Relaxed structures from a DFT study of Al at the Σ5 (001) twist grain boundary in fcc Ir

They can include metastable forms and reference structures, such as a clean host or a free molecule. Learned potentials proposed many of the starting structures, and made any amorphous part.

A bicrystal and its third vector (AlIr139), relaxed in r2SCAN:
140
Lattice="6.0794 6.0794 0.0003 -6.0794 6.0794 0.0027 -1.2282 -2.4262 27.4223" pbc="T T T"
Ir 0 0 0.862
Ir 0.001 6.08 0.862
Ir -1.229 2.446 1.17
Ir 1.233 3.635 1.171
Ir -2.445 4.849 1.17
Ir 3.637 4.848 1.172
Ir -3.634 7.311 1.172
Ir 2.446 7.309 1.17
Ir -1.23 8.525 1.175
Ir 1.233 9.713 1.17
Ir 0.607 1.811 3.002
Ir -3.038 3.039 3.039
Ir 3.041 3.038 3.04
Ir -0.604 4.268 3.001
Ir -4.266 5.475 3.002
Ir 1.813 5.475 3.002
Ir -1.81 6.684 3.003
Ir 4.269 6.685 3.002
Ir 0.607 7.892 3.002
Ir -0.604 10.348 3.004
Ir 0.002 0 4.941
Ir -1.202 2.434 4.938
Ir 1.205 3.645 4.938
Ir -2.432 4.875 4.937
Ir 3.647 4.874 4.936
Ir 0.002 6.081 4.939
Ir -3.642 7.284 4.942
Ir 2.436 7.284 4.938
Ir -1.203 8.513 4.94
Ir 1.207 9.725 4.94
Ir 0.624 1.821 6.863
Ir -3.036 3.04 6.862
Ir 3.042 3.039 6.861
Ir -0.621 4.26 6.861
Ir -4.256 5.459 6.862
Ir 1.822 5.456 6.86
Ir -1.818 6.702 6.866
Ir 4.26 6.699 6.863
Ir 0.626 7.899 6.861
Ir -0.621 10.338 6.863
Ir 0.003 -0.001 8.783
Ir -1.202 2.434 8.785
Ir 1.209 3.646 8.784
Ir -2.431 4.877 8.785
Ir 3.645 4.871 8.786
Ir -0.001 6.081 8.785
Ir -3.645 7.285 8.792
Ir 2.435 7.281 8.786
Ir -1.201 8.514 8.79
Ir 1.208 9.723 8.783
Ir -1.814 0.605 10.714
Ir 0.611 1.802 10.732
Ir -3.035 3.042 10.68
Ir 3.046 3.046 10.686
Ir -0.6 4.262 10.717
Ir -4.269 5.477 10.727
Ir 1.811 5.472 10.727
Ir -1.802 6.685 10.726
Ir 0.61 7.894 10.722
Ir -0.604 10.348 10.722
Ir -1.23 2.441 12.538
Ir -4.843 3.645 12.547
Ir -2.448 4.847 12.543
Ir 3.636 4.847 12.548
Ir 1.231 3.623 12.553
Ir -3.621 7.3 12.579
Ir 2.45 7.314 12.554
Ir -1.231 8.537 12.56
Ir 0.005 6.083 12.839
Ir 0.033 0.021 12.884
Ir 3.014 3.046 14.617
Ir -3.075 3.077 14.596
Ir -0.636 1.819 14.883
Ir -5.521 4.269 14.871
Ir 0.597 4.269 14.885
Ir -1.8 5.507 14.861
Ir 4.269 5.516 14.873
Al -4.31 6.669 14.862
Ir 1.79 6.686 14.885
Ir -0.619 7.881 14.889
Ir -2.446 1.246 16.712
Ir 1.222 2.434 16.689
Ir -1.242 3.668 16.698
Ir -3.669 4.871 16.696
Ir 2.42 4.857 16.706
Ir -2.456 7.313 16.705
Ir 1.211 8.528 16.705
Ir -1.247 9.742 16.704
Ir -0.008 0.022 16.752
Ir -0.013 6.081 16.758
Ir -1.858 -0.597 18.647
Ir -0.615 1.849 18.638
Ir -3.051 3.045 18.642
Ir 3.02 3.049 18.635
Ir -5.485 4.264 18.633
Ir -1.859 5.492 18.644
Ir -4.259 6.7 18.644
Ir -0.614 7.931 18.643
Ir 0.584 4.272 18.657
Ir 1.824 6.697 18.657
Ir -0.014 0.007 20.57
Ir -2.445 1.247 20.561
Ir -4.896 2.436 20.562
Ir 1.194 2.437 20.563
Ir -1.234 3.667 20.563
Ir -3.664 4.876 20.566
Ir 2.426 4.878 20.564
Ir -0.013 6.076 20.567
Ir -2.442 7.316 20.566
Ir -1.23 9.749 20.562
Ir -1.836 -0.58 22.489
Ir -0.628 1.829 22.489
Ir -3.069 3.058 22.483
Ir 3.014 3.057 22.48
Ir -5.477 4.265 22.491
Ir 0.607 4.263 22.491
Ir -1.837 5.496 22.492
Ir -4.272 6.701 22.495
Ir 1.809 6.701 22.494
Ir -0.627 7.903 22.486
Ir -0.005 0.015 24.428
Ir -2.462 1.231 24.425
Ir -4.881 2.436 24.424
Ir 1.204 2.437 24.426
Ir -1.234 3.66 24.388
Ir -3.664 4.888 24.428
Ir 2.418 4.89 24.424
Ir -0.005 6.093 24.427
Ir -2.461 7.308 24.427
Ir -1.234 9.739 24.39
Ir -1.829 -0.61 26.255
Ir -0.636 1.853 26.256
Ir -3.04 3.065 26.256
Ir 3.039 3.066 26.258
Ir -5.504 4.256 26.259
Ir 0.575 4.258 26.255
Ir -1.828 5.472 26.26
Ir -0.635 7.932 26.253
Ir -4.273 6.702 26.561
Ir 1.808 6.701 26.564

A bicrystal and its third vector (Ir140), relaxed in r2SCAN:
140
Lattice="6.0794 6.0794 0.0012 -6.0794 6.0794 -0.0018 -1.216 -2.4342 27.4388" pbc="T T T"
Ir 0.001 0.001 0.863
Ir 0.001 6.08 0.863
Ir -1.228 2.445 1.17
Ir 1.234 3.634 1.172
Ir -2.442 4.848 1.171
Ir 3.637 4.848 1.172
Ir -3.632 7.31 1.168
Ir 2.447 7.31 1.17
Ir -1.228 8.525 1.17
Ir 1.234 9.713 1.172
Ir 0.608 1.812 3.002
Ir -3.037 3.039 3.039
Ir 3.043 3.039 3.04
Ir -0.603 4.269 3.001
Ir -4.265 5.475 3.002
Ir 1.815 5.475 3.003
Ir -1.809 6.684 3
Ir 4.27 6.684 3.002
Ir 0.608 7.891 3.002
Ir -0.603 10.348 3.001
Ir 0.003 0 4.941
Ir -1.202 2.434 4.937
Ir 1.207 3.644 4.938
Ir -2.431 4.874 4.937
Ir 3.648 4.874 4.938
Ir 0.003 6.079 4.941
Ir -3.642 7.284 4.937
Ir 2.438 7.284 4.939
Ir -1.202 8.513 4.937
Ir 1.207 9.724 4.938
Ir 0.626 1.82 6.863
Ir -3.036 3.039 6.861
Ir 3.043 3.039 6.862
Ir -0.619 4.259 6.861
Ir -4.256 5.457 6.861
Ir 1.824 5.457 6.862
Ir -1.817 6.701 6.861
Ir 4.263 6.701 6.863
Ir 0.626 7.899 6.863
Ir -0.619 10.338 6.86
Ir 0.004 -0.001 8.783
Ir -1.2 2.434 8.785
Ir 1.209 3.644 8.786
Ir -2.431 4.873 8.785
Ir 3.648 4.873 8.786
Ir 0.004 6.078 8.783
Ir -3.641 7.283 8.785
Ir 2.438 7.283 8.786
Ir -1.2 8.513 8.785
Ir 1.209 9.724 8.786
Ir -1.808 0.604 10.721
Ir 0.609 1.81 10.722
Ir -3.036 3.039 10.684
Ir 3.044 3.039 10.685
Ir -0.601 4.267 10.721
Ir -4.264 5.473 10.721
Ir 1.816 5.473 10.723
Ir -1.808 6.683 10.72
Ir 0.609 7.889 10.722
Ir -0.601 10.346 10.721
Ir -1.227 2.444 12.552
Ir -4.845 3.633 12.552
Ir 1.235 3.633 12.553
Ir -2.44 4.848 12.554
Ir 3.639 4.848 12.555
Ir -3.63 7.309 12.551
Ir 2.449 7.309 12.553
Ir -1.227 8.524 12.551
Ir 0.006 -0.002 12.862
Ir 0.006 6.077 12.862
Ir -3.033 3.037 14.588
Ir 3.047 3.037 14.59
Ir -0.59 1.806 14.891
Ir -5.476 4.268 14.89
Ir 0.604 4.268 14.892
Ir -1.798 5.482 14.888
Ir 4.281 5.482 14.89
Ir -4.266 6.672 14.886
Ir 1.814 6.672 14.888
Ir -0.59 7.885 14.891
Ir -2.426 1.222 16.719
Ir 1.237 2.428 16.721
Ir -1.22 3.645 16.717
Ir -3.643 4.85 16.719
Ir 2.437 4.85 16.721
Ir -2.426 7.301 16.719
Ir 1.237 8.507 16.721
Ir -1.22 9.724 16.716
Ir 0.009 0 16.764
Ir 0.009 6.079 16.764
Ir -1.83 -0.607 18.657
Ir -0.599 1.831 18.658
Ir -3.034 3.037 18.652
Ir 3.046 3.037 18.653
Ir -5.468 4.242 18.656
Ir 0.612 4.242 18.658
Ir -1.83 5.473 18.656
Ir -4.237 6.682 18.663
Ir 1.843 6.682 18.665
Ir -0.599 7.911 18.658
Ir 0.008 -0.009 20.589
Ir -2.418 1.222 20.581
Ir -4.864 2.421 20.581
Ir 1.216 2.421 20.582
Ir -1.211 3.652 20.573
Ir -3.641 4.861 20.58
Ir 2.439 4.861 20.582
Ir 0.008 6.07 20.589
Ir -2.418 7.301 20.58
Ir -1.211 9.732 20.573
Ir -1.814 -0.599 22.505
Ir -0.603 1.811 22.506
Ir -3.045 3.041 22.497
Ir 3.034 3.041 22.498
Ir -5.452 4.25 22.504
Ir 0.627 4.25 22.506
Ir -1.814 5.48 22.504
Ir -4.248 6.685 22.509
Ir 1.832 6.685 22.511
Ir -0.603 7.891 22.506
Ir 0.018 -0.002 24.446
Ir -2.439 1.215 24.442
Ir -4.856 2.421 24.442
Ir 1.224 2.421 24.443
Ir -1.211 3.643 24.399
Ir -3.639 4.872 24.441
Ir 2.44 4.872 24.443
Ir 0.018 6.078 24.446
Ir -2.439 7.294 24.441
Ir -1.211 9.722 24.398
Ir -1.806 -0.625 26.271
Ir -0.613 1.837 26.273
Ir -3.016 3.05 26.274
Ir 3.064 3.05 26.276
Ir -5.483 4.241 26.272
Ir 0.596 4.241 26.273
Ir -1.806 5.455 26.27
Ir -0.613 7.917 26.273
Ir -4.249 6.685 26.572
Ir 1.83 6.685 26.574

A bicrystal and its third vector (Ir70), relaxed in r2SCAN:
70
Lattice="6.0794 0 0.0015 0 6.0794 -0.0003 -1.2161 -2.4341 27.4388" pbc="T T T"
Ir 0.001 0.001 0.863
Ir 2.447 1.23 1.17
Ir 4.851 2.445 1.172
Ir 1.234 3.634 1.172
Ir 3.637 4.848 1.172
Ir 4.27 0.605 3.002
Ir 0.608 1.812 3.002
Ir 3.043 3.039 3.04
Ir 5.477 4.269 3.003
Ir 1.815 5.475 3.003
Ir 0.003 0 4.941
Ir 2.438 1.205 4.939
Ir 4.877 2.434 4.939
Ir 1.207 3.644 4.938
Ir 3.648 4.874 4.938
Ir 4.263 0.621 6.863
Ir 0.626 1.82 6.863
Ir 3.043 3.039 6.862
Ir 5.46 4.259 6.862
Ir 1.824 5.457 6.862
Ir 0.004 -0.001 8.783
Ir 2.438 1.204 8.786
Ir 4.879 2.434 8.787
Ir 1.209 3.644 8.786
Ir 3.648 4.874 8.786
Ir 1.816 -0.606 10.723
Ir 4.271 0.604 10.722
Ir 0.609 1.81 10.722
Ir 3.044 3.039 10.685
Ir 5.478 4.267 10.723
Ir 2.449 1.23 12.553
Ir 4.852 2.444 12.553
Ir 1.235 3.633 12.553
Ir 3.639 4.848 12.555
Ir 0.006 -0.002 12.862
Ir 3.047 3.037 14.59
Ir 4.281 -0.598 14.89
Ir 1.813 0.593 14.888
Ir -0.59 1.806 14.891
Ir 0.603 4.268 14.892
Ir 2.437 -1.23 16.721
Ir 3.653 1.222 16.721
Ir 1.237 2.428 16.721
Ir 4.859 3.645 16.718
Ir 0.009 0 16.764
Ir 4.25 -0.607 18.658
Ir 1.842 0.602 18.665
Ir -0.599 1.832 18.658
Ir 3.045 3.037 18.653
Ir 0.612 4.242 18.658
Ir 2.438 -1.218 20.582
Ir 0.008 -0.009 20.589
Ir 3.661 1.222 20.582
Ir 1.216 2.421 20.582
Ir 4.869 3.652 20.575
Ir 0.627 -1.83 22.506
Ir 4.265 -0.599 22.506
Ir 1.831 0.606 22.511
Ir -0.603 1.811 22.506
Ir 3.034 3.041 22.498
Ir 2.44 -1.207 24.443
Ir 0.018 -0.002 24.446
Ir 3.64 1.215 24.443
Ir 1.224 2.421 24.443
Ir 4.868 3.643 24.4
Ir 0.596 -1.839 26.273
Ir 4.273 -0.625 26.272
Ir -0.613 1.837 26.272
Ir 3.063 3.05 26.275
Ir 1.83 0.606 26.574
